Relaxed structures from a DFT study of CO adsorbed on hydroxylated monoclinic HfO2(-111), with 2.3 terminal OH, 2.3 bridging OH and 2.3 H2O per nm²

They can include metastable forms and reference structures, such as a clean host or a free molecule. Learned potentials proposed many of the starting structures, and made any amorphous part.

A slab (CH24Hf36O85), relaxed in r2SCAN+rVV10 with the first 54 atoms held:
146
Lattice="11.8704 0 0 -4.9449 11.0328 0 0 0 28" pbc="T T F"
H 5.781 0.335 5.001
H 0.175 4.016 5.002
H 6.436 7.677 5
H 2.74 1.61 5.149
H 3.403 8.965 5.148
O 3.085 2.509 5.249
H 2.27 3.106 5.204
H 9.008 5.277 5.155
O -2.521 6.178 5.25
H 8.532 6.772 5.204
O 3.746 9.864 5.249
H 2.93 10.46 5.204
O 6.57 0.337 5.549
O 0.965 4.016 5.55
O 7.226 7.679 5.548
H 7.351 2.435 5.778
H 1.745 6.111 5.779
H -3.86 9.795 5.774
O 7.866 3.129 6.224
O 2.26 6.805 6.224
O -3.345 10.486 6.223
O 10.631 0.476 6.784
O 5.026 4.154 6.785
O -0.58 7.831 6.784
O 4.208 0.469 6.934
O -1.397 4.146 6.936
O 4.867 7.824 6.936
Hf 9.511 2.274 7.338
Hf 3.906 5.952 7.338
Hf -1.699 9.63 7.337
Hf 3.778 2.548 7.42
Hf -1.828 6.225 7.42
Hf 4.438 9.903 7.42
O 8.237 0.675 7.487
O 2.632 4.353 7.487
O -2.974 8.031 7.483
Hf 6.253 0.118 7.598
O 1.75 1.951 7.561
Hf 0.649 3.796 7.598
O 8.016 5.628 7.565
Hf 6.913 7.473 7.598
O 2.41 9.307 7.561
Hf 0.501 0.396 7.899
Hf 6.766 4.074 7.9
Hf 1.161 7.751 7.899
O 5.815 2.093 8.199
O 0.21 5.771 8.199
O 6.476 9.449 8.198
O -0.583 2.231 8.48
O 5.682 5.909 8.48
O 0.077 9.586 8.479
O 8.479 3.11 8.806
O 2.873 6.789 8.806
O -2.731 10.466 8.805
O 3.737 2.848 9.459
O -1.865 6.527 9.46
O 4.399 10.198 9.459
O 6.618 0.16 9.837
O 1.015 3.84 9.84
O 7.278 7.518 9.842
O 0.205 0.291 10.021
O 6.469 3.972 10.023
O 0.865 7.647 10.021
Hf 5.461 1.995 10.358
Hf -0.143 5.672 10.36
Hf 6.123 9.348 10.36
O 4.204 0.413 10.603
Hf -0.264 2.292 10.617
O -1.397 4.091 10.604
Hf 6 5.972 10.636
O 4.867 7.768 10.612
Hf 0.394 9.646 10.614
O 9.648 1.682 10.81
Hf 8.509 3.486 10.807
O 4.04 5.36 10.817
Hf 2.908 7.161 10.813
O -1.566 9.038 10.813
Hf -2.702 10.839 10.809
Hf 8.393 0.104 11.033
Hf 2.788 3.777 11.039
Hf -2.818 7.455 11.039
O 1.771 1.802 11.396
O 8.042 5.483 11.389
O 2.429 9.158 11.394
O 7.231 1.94 11.566
O 1.63 5.618 11.576
O -3.981 9.291 11.579
O 4.511 2.923 11.939
O -1.09 6.601 11.941
O 5.177 10.282 11.94
O -0.246 2.641 12.63
O 0.406 9.998 12.627
O 6.017 6.31 12.651
O 8.839 3.535 12.937
O -2.379 10.895 12.943
O 3.239 7.226 12.961
O 8.034 0.009 13.171
O 2.427 3.671 13.188
O -3.169 7.354 13.188
Hf 1.482 1.698 13.524
Hf 7.749 5.371 13.516
Hf 2.13 9.062 13.513
Hf 7.594 1.965 13.797
Hf 1.997 5.643 13.801
Hf -3.616 9.317 13.806
O 0.237 0.138 13.866
O 5.608 1.406 13.901
O 6.506 3.806 13.86
O 0.012 5.09 13.913
O 0.897 7.495 13.861
O 6.261 8.765 13.936
Hf 4.472 3.219 13.97
Hf -1.132 6.899 13.974
Hf 5.13 10.595 13.966
Hf -1.269 3.502 14.096
Hf -0.616 10.856 14.098
Hf 4.989 7.182 14.15
O 9.638 1.622 14.485
O 4.037 5.273 14.469
O -1.575 8.976 14.484
O 3.221 1.622 14.639
O -2.373 5.298 14.629
O 3.861 9.031 14.62
O 0.386 2.651 15.199
O 6.717 6.293 15.181
O 1.042 10.011 15.197
H 0.901 3.351 15.636
H 7.227 6.983 15.638
H 1.558 10.721 15.622
O 7.266 1.68 15.844
O 1.686 5.418 15.855
O -3.938 9.076 15.86
H 5.966 2.621 16.197
O 5.172 3.242 16.156
H 5.556 4.128 16.23
H 0.365 6.342 16.211
O -0.445 6.937 16.161
H 6.641 10.002 16.19
O 5.813 10.584 16.161
H 11.084 0.454 16.286
H -0.1 7.837 16.252
H 8.059 1.68 16.387
H 2.479 5.351 16.393
H -3.143 9.091 16.4
C 4.513 7.516 16.604
O 4.242 7.788 17.66

A slab (CH24Hf36O85), relaxed in r2SCAN+rVV10 with the first 54 atoms held:
146
Lattice="11.8704 0 0 -4.9449 11.0328 0 0 0 28" pbc="T T F"
H 5.781 0.335 5.001
H 0.175 4.016 5.002
H 6.436 7.677 5
H 2.74 1.61 5.149
H 3.403 8.965 5.148
O 3.085 2.509 5.249
H 2.27 3.106 5.204
H 9.008 5.277 5.155
O -2.521 6.178 5.25
H 8.532 6.772 5.204
O 3.746 9.864 5.249
H 2.93 10.46 5.204
O 6.57 0.337 5.549
O 0.965 4.016 5.55
O 7.226 7.679 5.548
H 7.351 2.435 5.778
H 1.745 6.111 5.779
H -3.86 9.795 5.774
O 7.866 3.129 6.224
O 2.26 6.805 6.224
O -3.345 10.486 6.223
O 10.631 0.476 6.784
O 5.026 4.154 6.785
O -0.58 7.831 6.784
O 4.208 0.469 6.934
O -1.397 4.146 6.936
O 4.867 7.824 6.936
Hf 9.511 2.274 7.338
Hf 3.906 5.952 7.338
Hf -1.699 9.63 7.337
Hf 3.778 2.548 7.42
Hf -1.828 6.225 7.42
Hf 4.438 9.903 7.42
O 8.237 0.675 7.487
O 2.632 4.353 7.487
O -2.974 8.031 7.483
Hf 6.253 0.118 7.598
O 1.75 1.951 7.561
Hf 0.649 3.796 7.598
O 8.016 5.628 7.565
Hf 6.913 7.473 7.598
O 2.41 9.307 7.561
Hf 0.501 0.396 7.899
Hf 6.766 4.074 7.9
Hf 1.161 7.751 7.899
O 5.815 2.093 8.199
O 0.21 5.771 8.199
O 6.476 9.449 8.198
O -0.583 2.231 8.48
O 5.682 5.909 8.48
O 0.077 9.586 8.479
O 8.479 3.11 8.806
O 2.873 6.789 8.806
O -2.731 10.466 8.805
O 3.74 2.848 9.46
O -1.867 6.522 9.459
O 4.398 10.203 9.459
O 6.62 0.162 9.84
O 1.013 3.84 9.842
O 7.278 7.516 9.837
O 0.204 0.294 10.023
O 6.47 3.969 10.022
O 0.865 7.646 10.021
Hf 5.463 1.994 10.36
Hf -0.143 5.67 10.36
Hf 6.122 9.35 10.358
O 4.207 0.413 10.604
Hf -0.266 2.294 10.635
O -1.399 4.091 10.612
Hf 5.999 5.969 10.614
O 4.864 7.768 10.603
Hf 0.396 9.647 10.617
O 9.646 1.682 10.818
Hf 8.513 3.483 10.813
O 4.04 5.36 10.813
Hf 2.903 7.161 10.81
O -1.563 9.037 10.81
Hf -2.701 10.841 10.806
Hf 8.393 0.099 11.039
Hf 2.787 3.777 11.039
Hf -2.818 7.459 11.034
O 1.776 1.806 11.389
O 8.034 5.48 11.394
O 2.431 9.157 11.396
O 7.235 1.939 11.576
O 1.624 5.614 11.579
O -3.979 9.295 11.566
O 4.515 2.923 11.941
O -1.089 6.604 11.94
O 5.171 10.277 11.939
O 6.011 6.321 12.627
O 0.414 9.996 12.63
O -0.248 2.632 12.651
O 3.226 7.217 12.943
O -2.371 10.89 12.937
O 8.844 3.548 12.961
O 2.436 3.676 13.188
O -3.176 7.364 13.171
O 3.087 11.025 13.188
Hf 1.484 1.693 13.516
Hf 7.735 5.383 13.514
Hf 2.142 9.053 13.524
Hf 7.603 1.965 13.8
Hf 1.989 5.639 13.806
Hf -3.616 9.32 13.798
O 0.24 0.128 13.859
O 5.617 1.412 13.913
O 6.502 3.817 13.861
O -0.004 5.087 13.937
O 0.897 7.492 13.866
O 6.268 8.761 13.901
Hf 4.473 3.221 13.974
Hf -1.135 6.917 13.966
Hf 5.132 10.574 13.97
Hf -1.276 3.504 14.15
Hf 4.989 7.178 14.098
Hf -0.609 10.857 14.096
O 9.642 1.595 14.468
O 4.03 5.298 14.484
O -1.572 8.977 14.485
O 3.232 1.62 14.629
O 9.466 5.353 14.62
O 3.881 8.977 14.639
O 0.451 2.615 15.181
O 6.647 6.333 15.198
O 1.045 10.006 15.199
H 0.961 3.304 15.638
H 7.163 7.042 15.622
H 1.561 10.705 15.636
O -3.944 9.036 15.845
O 7.291 1.741 15.855
O 1.667 5.4 15.861
H 11.162 0.45 16.229
H 5.971 2.663 16.21
O 5.16 3.258 16.16
H 0.375 6.323 16.19
O -0.453 6.905 16.161
H 6.626 9.975 16.197
O 5.832 10.597 16.156
H 5.505 4.157 16.252
H -0.128 7.807 16.288
H 8.084 1.673 16.393
H 2.463 5.414 16.401
H -3.151 9.036 16.387
C 10.115 3.822 16.605
O 9.842 4.077 17.665

A slab (CH24Hf36O85), relaxed in r2SCAN+rVV10 with the first 54 atoms held:
146
Lattice="11.8704 0 0 -4.9449 11.0328 0 0 0 28" pbc="T T F"
H 5.781 0.335 5.001
H 0.175 4.016 5.002
H 6.436 7.677 5
H 2.74 1.61 5.149
H 3.403 8.965 5.148
O 3.085 2.509 5.249
H 2.27 3.106 5.204
H 9.008 5.277 5.155
O -2.521 6.178 5.25
H 8.532 6.772 5.204
O 3.746 9.864 5.249
H 2.93 10.46 5.204
O 6.57 0.337 5.549
O 0.965 4.016 5.55
O 7.226 7.679 5.548
H 7.351 2.435 5.778
H 1.745 6.111 5.779
H -3.86 9.795 5.774
O 7.866 3.129 6.224
O 2.26 6.805 6.224
O -3.345 10.486 6.223
O 10.631 0.476 6.784
O 5.026 4.154 6.785
O -0.58 7.831 6.784
O 4.208 0.469 6.934
O -1.397 4.146 6.936
O 4.867 7.824 6.936
Hf 9.511 2.274 7.338
Hf 3.906 5.952 7.338
Hf -1.699 9.63 7.337
Hf 3.778 2.548 7.42
Hf -1.828 6.225 7.42
Hf 4.438 9.903 7.42
O 8.237 0.675 7.487
O 2.632 4.353 7.487
O -2.974 8.031 7.483
Hf 6.253 0.118 7.598
O 1.75 1.951 7.561
Hf 0.649 3.796 7.598
O 8.016 5.628 7.565
Hf 6.913 7.473 7.598
O 2.41 9.307 7.561
Hf 0.501 0.396 7.899
Hf 6.766 4.074 7.9
Hf 1.161 7.751 7.899
O 5.815 2.093 8.199
O 0.21 5.771 8.199
O 6.476 9.449 8.198
O -0.583 2.231 8.48
O 5.682 5.909 8.48
O 0.077 9.586 8.479
O 8.479 3.11 8.806
O 2.873 6.789 8.806
O -2.731 10.466 8.805
O 3.739 2.848 9.46
O -1.866 6.526 9.459
O 4.399 10.204 9.46
O 6.619 0.161 9.839
O 1.014 3.84 9.84
O 7.279 7.516 9.838
O 0.205 0.294 10.022
O 6.47 3.97 10.022
O 0.865 7.647 10.022
Hf 5.462 1.994 10.36
Hf -0.143 5.671 10.36
Hf 6.122 9.35 10.36
O 4.206 0.414 10.604
Hf -0.266 2.295 10.625
O -1.4 4.091 10.603
Hf 6.001 5.97 10.617
O 4.865 7.769 10.602
Hf 0.396 9.648 10.618
O 9.647 1.682 10.817
Hf 8.511 3.484 10.812
O 4.041 5.361 10.815
Hf 2.904 7.162 10.81
O -1.563 9.039 10.813
Hf -2.701 10.841 10.808
Hf 8.393 0.1 11.04
Hf 2.788 3.779 11.04
Hf -2.817 7.459 11.037
O 1.77 1.806 11.395
O 8.037 5.481 11.395
O 2.432 9.159 11.398
O 7.234 1.937 11.574
O 1.626 5.615 11.577
O -3.978 9.295 11.569
O 4.514 2.923 11.942
O -1.089 6.603 11.941
O 5.172 10.278 11.941
O -0.251 2.651 12.641
O 6.018 6.326 12.628
O 0.415 9.999 12.631
O 8.842 3.542 12.95
O 3.229 7.22 12.943
O -2.371 10.895 12.94
O 2.436 3.678 13.19
O -3.173 7.362 13.181
O 3.092 11.03 13.191
Hf 1.485 1.699 13.521
Hf 7.746 5.381 13.518
Hf 2.144 9.055 13.526
Hf 7.602 1.968 13.803
Hf 1.992 5.643 13.806
Hf -3.613 9.323 13.801
O 0.239 0.138 13.855
O 5.615 1.414 13.915
O 6.504 3.819 13.857
O 0.005 5.089 13.927
O 0.899 7.495 13.867
O 6.271 8.768 13.91
Hf 4.475 3.224 13.975
Hf -1.133 6.907 13.97
Hf 5.133 10.58 13.974
Hf -1.27 3.5 14.126
Hf 4.994 7.179 14.097
Hf -0.608 10.857 14.098
O 9.644 1.612 14.478
O 4.034 5.3 14.483
O -1.569 8.977 14.484
O 3.228 1.623 14.633
O 9.483 5.324 14.615
O 3.883 8.979 14.638
O 0.421 2.633 15.185
O 6.653 6.332 15.198
O 1.048 10.008 15.2
H 0.932 3.328 15.635
H 7.167 7.037 15.629
H 1.565 10.707 15.639
O -3.938 9.066 15.849
O 7.287 1.739 15.854
O 1.669 5.397 15.86
H 11.132 0.468 16.246
H 5.976 2.662 16.203
O 5.163 3.257 16.158
H 0.377 6.321 16.191
O -0.45 6.905 16.162
H 6.631 9.999 16.199
O 5.826 10.607 16.157
H 5.508 4.157 16.254
H -0.123 7.807 16.288
H 8.085 1.724 16.389
H 2.462 5.408 16.402
H -3.144 9.068 16.392
O -1.653 3.79 16.871
C -1.626 4.346 17.854
